Relaxed structures from a DFT study of the etch step (*Si)SiH2(OH) + HF(g) + H2O(g) → *SiH + H2O(g) + SiH2F(OH)(g) (HF breaking the last Si-Si back bond, with H2O as the proton's relay) on Si(111), with one H on each top Si atom

They can include metastable forms and reference structures, such as a clean host or a free molecule. Learned potentials proposed many of the starting structures, and made any amorphous part.

A slab (20 H, 1 O and 55 Si atoms), relaxed in r2SCAN+rVV10 with the first 27 atoms held:
76
Lattice="11.531 0 0 -5.7655 9.9861 0 0 0 27.5" pbc="T T F"
H 1.922 1.11 6
H 5.765 1.11 6
H 9.609 1.11 6
H 0 4.438 6
H 3.844 4.438 6
H 7.687 4.438 6
H -1.922 7.767 6
H 1.922 7.767 6
H 5.766 7.767 6
Si 1.922 1.11 7.496
Si 5.765 1.11 7.496
Si 9.609 1.11 7.496
Si 0 4.438 7.496
Si 3.844 4.438 7.496
Si 7.687 4.438 7.496
Si -1.922 7.767 7.496
Si 1.922 7.767 7.496
Si 5.766 7.767 7.496
Si 0 0 8.28
Si 3.844 0 8.28
Si 7.687 0 8.28
Si -1.922 3.329 8.28
Si 1.922 3.329 8.28
Si 5.766 3.329 8.28
Si -3.844 6.657 8.28
Si 0 6.657 8.28
Si 3.844 6.657 8.28
Si 0 0 10.63
Si 7.689 0 10.63
Si -1.921 3.328 10.63
Si 1.921 3.329 10.63
Si 5.766 3.33 10.63
Si -3.844 6.657 10.628
Si 0.001 6.656 10.628
Si 3.845 6.656 10.63
Si -1.922 9.985 10.628
Si 0.001 2.219 11.419
Si 3.845 2.217 11.413
Si 7.688 2.219 11.418
Si -1.921 5.548 11.413
Si 1.922 5.548 11.417
Si 5.768 5.548 11.419
Si -3.843 8.876 11.415
Si 0.001 8.875 11.412
Si 3.845 8.875 11.418
Si 0 2.22 13.772
Si 3.838 2.229 13.763
Si 7.693 2.224 13.771
Si -1.923 5.547 13.763
Si 1.922 5.545 13.768
Si 5.763 5.545 13.77
Si -3.844 8.876 13.765
Si 0 8.869 13.762
Si 3.846 8.875 13.77
Si 1.924 1.108 14.53
Si 5.764 1.107 14.506
Si 9.611 1.107 14.534
Si -0.003 4.439 14.532
Si 7.689 4.442 14.538
Si -1.923 7.764 14.528
Si 1.924 7.765 14.531
Si 5.768 7.765 14.532
Si 3.842 4.443 14.55
H 1.929 1.103 16.026
H 5.766 1.079 16.01
H 9.609 1.107 16.03
H -0.012 4.443 16.027
H 7.701 4.444 16.031
H -1.919 7.766 16.024
H 1.918 7.769 16.026
H 5.773 7.772 16.027
Si 3.851 4.378 16.899
H 5.307 2.66 17.108
H 2.56 3.792 17.355
O 5.149 3.537 17.468
H 3.977 5.744 17.461

A slab (1 F, 23 H, 2 O and 55 Si atoms), relaxed in r2SCAN+rVV10 with the first 27 atoms held:
81
Lattice="11.531 0 0 -5.7655 9.9861 0 0 0 27.5" pbc="T T F"
H 1.922 1.11 6
H 5.765 1.11 6
H 9.609 1.11 6
H 0 4.438 6
H 3.844 4.438 6
H 7.687 4.438 6
H -1.922 7.767 6
H 1.922 7.767 6
H 5.766 7.767 6
Si 1.922 1.11 7.496
Si 5.765 1.11 7.496
Si 9.609 1.11 7.496
Si 0 4.438 7.496
Si 3.844 4.438 7.496
Si 7.687 4.438 7.496
Si -1.922 7.767 7.496
Si 1.922 7.767 7.496
Si 5.766 7.767 7.496
Si 0 0 8.28
Si 3.844 0 8.28
Si 7.687 0 8.28
Si -1.922 3.329 8.28
Si 1.922 3.329 8.28
Si 5.766 3.329 8.28
Si -3.844 6.657 8.28
Si 0 6.657 8.28
Si 3.844 6.657 8.28
Si 0 -0.001 10.63
Si 3.845 0.003 10.626
Si 7.688 0 10.63
Si -1.922 3.328 10.63
Si 1.923 3.328 10.63
Si 5.765 3.329 10.631
Si -3.843 6.657 10.628
Si -0.001 6.656 10.628
Si 3.844 6.655 10.631
Si 0.001 2.218 11.418
Si 3.845 2.218 11.421
Si 7.688 2.218 11.418
Si -1.922 5.547 11.416
Si 1.921 5.547 11.416
Si 5.768 5.548 11.418
Si -3.84 8.877 11.408
Si -0.001 8.876 11.41
Si 3.844 8.874 11.418
Si 0.007 2.219 13.77
Si 3.845 2.222 13.773
Si 7.683 2.22 13.772
Si -1.921 5.547 13.766
Si 1.929 5.536 13.767
Si 5.763 5.542 13.769
Si -3.838 8.876 13.754
Si -0.004 8.875 13.757
Si 3.847 8.866 13.773
Si 1.926 1.103 14.532
Si 5.765 1.103 14.533
Si 9.611 1.107 14.515
Si 0 4.438 14.533
Si 7.689 4.439 14.535
Si -1.922 7.765 14.528
Si 1.913 7.76 14.518
Si 5.78 7.764 14.526
Si 3.848 4.436 14.558
H 1.92 1.092 16.027
H 5.773 1.09 16.028
H 9.612 1.115 16.018
H -0.008 4.439 16.027
H 7.694 4.44 16.03
H -1.922 7.77 16.022
H 1.878 7.765 16.015
H 5.814 7.786 16.017
Si 3.839 4.471 16.908
H 3.836 9.466 17.265
H 4.968 3.652 17.424
H 2.559 3.891 17.389
O 3.955 6.025 17.445
H 3.396 8.014 17.559
H 4.78 6.307 17.88
O 3.788 8.805 17.965
H 5.12 8.173 18.42
F 5.829 7.54 18.62

A slab (1 F, 23 H, 2 O and 55 Si atoms), relaxed in r2SCAN+rVV10 with the first 27 atoms held:
81
Lattice="11.531 0 0 -5.7655 9.9861 0 0 0 27.5" pbc="T T F"
H 1.922 1.11 6
H 5.765 1.11 6
H 9.609 1.11 6
H 0 4.438 6
H 3.844 4.438 6
H 7.687 4.438 6
H -1.922 7.767 6
H 1.922 7.767 6
H 5.766 7.767 6
Si 1.922 1.11 7.496
Si 5.765 1.11 7.496
Si 9.609 1.11 7.496
Si 0 4.438 7.496
Si 3.844 4.438 7.496
Si 7.687 4.438 7.496
Si -1.922 7.767 7.496
Si 1.922 7.767 7.496
Si 5.766 7.767 7.496
Si 0 0 8.28
Si 3.844 0 8.28
Si 7.687 0 8.28
Si -1.922 3.329 8.28
Si 1.922 3.329 8.28
Si 5.766 3.329 8.28
Si -3.844 6.657 8.28
Si 0 6.657 8.28
Si 3.844 6.657 8.28
Si 0 0.002 10.632
Si 7.689 -0.001 10.63
Si -1.919 3.325 10.631
Si 1.92 3.327 10.631
Si 5.768 3.328 10.629
Si 0.001 6.657 10.627
Si 3.844 6.658 10.63
Si 7.684 6.658 10.626
Si -1.921 9.984 10.627
Si 0.002 2.218 11.433
Si 3.846 2.217 11.409
Si 7.689 2.218 11.418
Si -1.925 5.548 11.403
Si 1.922 5.547 11.414
Si 5.765 5.546 11.418
Si -3.843 8.876 11.413
Si 0.002 8.875 11.414
Si 3.845 8.876 11.42
Si -1.927 5.549 13.748
Si 0.003 2.216 13.793
Si 3.848 2.219 13.757
Si 7.693 2.214 13.77
Si 1.926 5.547 13.764
Si 5.761 5.545 13.772
Si -3.843 8.875 13.763
Si 0.003 8.875 13.764
Si 3.846 8.879 13.773
Si 1.936 1.105 14.531
Si 5.768 1.108 14.527
Si 9.61 1.107 14.549
Si -0.007 4.449 14.515
Si 3.84 4.431 14.545
Si 7.689 4.436 14.525
Si -1.92 7.763 14.52
Si 1.925 7.765 14.529
Si 5.768 7.767 14.533
H 1.977 1.087 16.025
H 5.767 1.098 16.022
H 9.595 1.101 16.042
H 7.704 4.443 16.022
H -0.036 4.494 16.007
H -1.918 7.75 16.018
H 1.917 7.76 16.026
H 5.779 7.776 16.027
Si 3.854 4.442 16.895
H 1.944 3.236 17.357
H 4.9 3.499 17.38
H 4.168 5.802 17.395
F 0.297 2.285 17.616
O 2.379 4.082 17.552
H 0.01 3.072 18.106
H -0.662 5.073 18.378
H 0.84 4.728 18.492
O -0.047 4.461 18.795

A slab (1 F, 23 H, 2 O and 55 Si atoms), relaxed in r2SCAN+rVV10 with the first 27 atoms held:
81
Lattice="11.531 0 0 -5.7655 9.9861 0 0 0 27.5" pbc="T T F"
H 1.922 1.11 6
H 5.765 1.11 6
H 9.609 1.11 6
H 0 4.438 6
H 3.844 4.438 6
H 7.687 4.438 6
H -1.922 7.767 6
H 1.922 7.767 6
H 5.766 7.767 6
Si 1.922 1.11 7.496
Si 5.765 1.11 7.496
Si 9.609 1.11 7.496
Si 0 4.438 7.496
Si 3.844 4.438 7.496
Si 7.687 4.438 7.496
Si -1.922 7.767 7.496
Si 1.922 7.767 7.496
Si 5.766 7.767 7.496
Si 0 0 8.28
Si 3.844 0 8.28
Si 7.687 0 8.28
Si -1.922 3.329 8.28
Si 1.922 3.329 8.28
Si 5.766 3.329 8.28
Si -3.844 6.657 8.28
Si 0 6.657 8.28
Si 3.844 6.657 8.28
Si 3.845 0.003 10.626
Si 7.691 0 10.63
Si 1.924 3.329 10.63
Si 5.766 3.331 10.631
Si 9.608 3.327 10.63
Si 0 6.657 10.628
Si 3.845 6.656 10.632
Si 7.685 6.656 10.629
Si 5.764 9.982 10.627
Si 0.002 2.215 11.409
Si 3.846 2.219 11.418
Si 7.687 2.218 11.42
Si -1.922 5.547 11.414
Si 1.921 5.548 11.417
Si 5.766 5.548 11.427
Si -3.841 8.877 11.406
Si 0.001 8.877 11.408
Si 3.845 8.873 11.424
Si 0 2.201 13.758
Si 3.846 2.221 13.769
Si 7.689 2.217 13.773
Si -1.929 5.542 13.767
Si 1.939 5.544 13.769
Si 5.756 5.546 13.782
Si -3.854 8.877 13.753
Si 0.011 8.877 13.756
Si 3.851 8.871 13.778
Si 1.928 1.105 14.527
Si 5.766 1.106 14.532
Si 9.609 1.105 14.536
Si 0.005 4.426 14.493
Si 7.681 4.435 14.539
Si -1.922 7.774 14.497
Si 1.925 7.765 14.532
Si 3.844 4.427 14.567
Si 5.773 7.765 14.55
H 1.919 1.098 16.022
H 5.77 1.088 16.027
H 9.618 1.114 16.03
H -0.011 4.372 15.995
H 7.699 4.436 16.034
H -1.942 7.794 16.001
H 1.902 7.785 16.025
H 5.809 7.796 16.039
Si 3.796 4.527 16.916
H -0.105 5.669 17.252
H -0.694 7.085 17.291
H 2.469 4.03 17.386
O 4.055 6.078 17.356
H 4.849 3.634 17.466
O -0.185 6.453 17.814
H 3.356 6.538 17.857
H 1.157 6.958 18.336
F 2.022 7.251 18.662

A slab (1 F, 23 H, 2 O and 55 Si atoms), relaxed in r2SCAN+rVV10 with the first 27 atoms held:
81
Lattice="11.531 0 0 -5.7655 9.9861 0 0 0 27.5" pbc="T T F"
H 1.922 1.11 6
H 5.765 1.11 6
H 9.609 1.11 6
H 0 4.438 6
H 3.844 4.438 6
H 7.687 4.438 6
H -1.922 7.767 6
H 1.922 7.767 6
H 5.766 7.767 6
Si 1.922 1.11 7.496
Si 5.765 1.11 7.496
Si 9.609 1.11 7.496
Si 0 4.438 7.496
Si 3.844 4.438 7.496
Si 7.687 4.438 7.496
Si -1.922 7.767 7.496
Si 1.922 7.767 7.496
Si 5.766 7.767 7.496
Si 0 0 8.28
Si 3.844 0 8.28
Si 7.687 0 8.28
Si -1.922 3.329 8.28
Si 1.922 3.329 8.28
Si 5.766 3.329 8.28
Si -3.844 6.657 8.28
Si 0 6.657 8.28
Si 3.844 6.657 8.28
Si 3.842 0.002 10.628
Si 7.689 0.001 10.629
Si -1.922 3.332 10.632
Si 1.923 3.328 10.629
Si 5.766 3.328 10.63
Si -3.837 6.656 10.631
Si -0.005 6.656 10.631
Si 3.845 6.658 10.628
Si -5.765 9.983 10.627
Si 0 2.215 11.408
Si 3.845 2.219 11.42
Si 7.689 2.219 11.417
Si -1.921 5.547 11.441
Si 1.921 5.55 11.409
Si 5.769 5.549 11.409
Si -3.842 8.875 11.415
Si 0.001 8.877 11.407
Si 3.845 8.876 11.417
Si 0.003 2.21 13.754
Si 3.845 2.219 13.773
Si 7.686 2.218 13.769
Si -1.919 5.549 13.806
Si 1.921 5.542 13.759
Si 5.764 5.547 13.757
Si -3.839 8.875 13.765
Si -0.009 8.883 13.753
Si 3.85 8.879 13.771
Si 1.922 1.107 14.53
Si 5.768 1.108 14.535
Si 9.611 1.113 14.532
Si 0.009 4.42 14.527
Si 3.845 4.44 14.535
Si 7.68 4.435 14.535
Si -1.918 7.777 14.544
Si 1.916 7.77 14.503
Si 5.772 7.763 14.531
H 1.912 1.106 16.025
H 5.77 1.095 16.03
H 9.618 1.115 16.027
H 0.054 4.37 16.016
H 7.654 4.423 16.03
H -1.906 7.829 16.035
H 1.912 7.795 16.006
H 5.777 7.761 16.027
Si 3.838 4.557 16.877
H 6.027 4.16 17.31
H 3.684 5.994 17.255
H 2.658 3.838 17.431
F -1.929 5.518 17.406
H 0.882 6.843 17.371
O 5.152 3.865 17.579
H -1.054 5.812 17.644
O 0.453 6.272 18.021
H 1.056 5.53 18.136

A molecule (1 F, 3 H, 1 O and 1 Si atoms), relaxed in r2SCAN+rVV10:
6
pbc="F F F"
Si -0.13 0.098 -0.358
H 0.384 -0.356 -1.659
H -1.573 -0.161 -0.164
O 0.774 -0.644 0.773
H 0.495 -0.617 1.689
F 0.05 1.679 -0.28
